Relaxed structures from a DFT study of gaseous CHF2CN; name: difluoroacetonitrile

They can include metastable forms and fragments. An ion may have rearranged or come apart. Learned potentials proposed many of the starting structures.

The neutral form of the molecule with SMILES FC(F)C#N (2 C, 2 F, 1 H and 1 N atoms, singlet), relaxed in ωB97X-D3(BJ):
6
pbc="F F F"
F -0.919 -0.997 -0.764
C -0.465 -0.039 0.073
F -1.021 1.141 -0.278
C 1.012 0.058 -0.042
N 2.156 0.123 -0.084
H -0.764 -0.286 1.095

The cation of the molecule with SMILES FC(F)C#N (2 C, 2 F, 1 H and 1 N atoms, charge +1, doublet), relaxed in ωB97X-D3(BJ):
6
pbc="F F F"
F -1.065 -1.001 -0.686
C -0.499 0.004 -0.1
F -1.147 1.122 -0.179
C 0.95 0.073 -0.151
N 2.116 0.071 0.047
H -0.355 -0.269 1.068

The anion of the molecule with SMILES FC(F)C#N (2 C, 2 F, 1 H and 1 N atoms, charge -1, doublet), relaxed in ωB97X-D3(BJ):
6
pbc="F F F"
F -0.855 -1.01 -0.877
C -0.294 -0.267 0.109
F -1.344 1.454 -0.242
C 1.077 -0.051 0.012
N 2.223 0.166 -0.057
H -0.806 -0.293 1.055
